Relaxed point defects in V3Ga2C (P4132)

Each is one defect in a periodic cell, named by the atoms that it adds and removes. Nearby atoms may have rearranged, and its site needn't be the most stable one. Unless it was free, the lattice is the bulk crystal's, which may come from another functional.

One interstitial Cl atom (C16ClGa32V48), relaxed in r2SCAN with the lattice free:
97
Lattice="6.6532 6.6371 6.6614 -6.6251 6.6008 -6.6537 -6.6523 6.6092 6.6883" pbc="T T T"
V -6.035 7.931 -3.637
Ga -3.79 6.163 -2.962
V -4.482 10.021 -2.125
C -3.191 8.527 -1.735
V -6.94 9.145 -1.39
Ga -4.784 7.656 -1.111
V -2.015 7.076 -0.953
C -5.785 10.762 -0.788
Ga -2.851 2.896 -0.517
Ga -9.5 9.496 -0.485
V -4.13 5.247 -0.314
V -10.764 11.86 -0.298
V -4.111 11.901 -0.279
Ga -2.806 9.648 -0.18
V -0.834 4.752 0.219
V -0.77 11.348 0.235
V -7.436 11.299 0.262
Ga -6.283 7.08 0.568
C -2.456 5.888 0.762
C -9.066 12.382 0.793
C -2.452 12.449 0.808
V -5.249 9.676 0.891
Ga -1.215 2.163 1.155
Ga -1.116 8.743 1.23
Ga -7.88 8.785 1.21
V -10.199 13.925 1.298
V -3.564 14.105 1.344
V -3.58 7.465 1.428
V -3.022 4.2 1.886
V -9.689 10.755 1.921
Ga 1.227 5.457 2.048
V -3.031 10.822 2.007
Ga -5.383 5.445 2.113
Ga -5.412 12.067 2.115
Ga 1.211 12.053 2.061
Cl 2.43 2.528 2.443
V -7.969 12.96 2.44
V -1.35 6.362 2.466
C -4.118 9.122 2.528
V -1.374 12.988 2.464
Ga -0.429 3.801 2.832
Ga -7.086 10.412 2.866
Ga -0.44 10.427 2.862
V 0.85 8.017 3.013
V -5.724 14.67 3.017
V -5.797 8.023 3.056
V -8.741 15.226 3.43
V -2.438 8.571 3.599
V -2.479 15.209 3.561
Ga -3.739 6.191 3.777
Ga 2.876 6.151 3.765
Ga -3.759 12.828 3.763
C -7.472 7.475 4.146
C -0.788 7.457 4.141
V 1.96 10.228 4.125
C -7.366 14.058 4.129
V -4.643 16.869 4.137
V -4.694 10.232 4.154
C -0.879 14.078 4.194
Ga -2.086 4.529 4.501
Ga -8.757 11.173 4.51
Ga -2.105 11.167 4.526
V 0.3 5.802 4.701
V -6.343 12.449 4.683
V 0.279 12.429 4.679
V -6.927 9.132 5.238
V -0.247 9.139 5.238
V -6.808 15.775 5.235
Ga -4.514 7.831 5.422
Ga 2.15 7.85 5.402
Ga -4.488 14.472 5.428
V -1.901 6.91 5.791
V 4.728 6.952 5.778
C -5.831 10.834 5.76
C 0.863 10.799 5.788
V -1.942 13.567 5.82
C -5.751 17.413 5.812
Ga -2.863 9.5 6.161
V -4.144 11.906 6.345
V -0.807 11.348 6.899
Ga -6.204 7.099 7.079
Ga 0.501 7.101 7.072
Ga -6.174 13.721 7.069
V -5.325 9.673 7.256
V 1.418 9.703 7.428
C -2.461 12.476 7.434
V -5.234 16.291 7.475
Ga -1.134 8.783 7.744
V -3.597 14.097 8.044
V -2.925 10.938 8.566
C 2.521 9.189 9.096
V -1.381 13.018 9.156
C -4.151 15.744 9.151
Ga -0.39 10.459 9.468
V -2.493 15.209 10.26
Ga -2.024 11.176 11.209
V 0.311 12.469 11.357
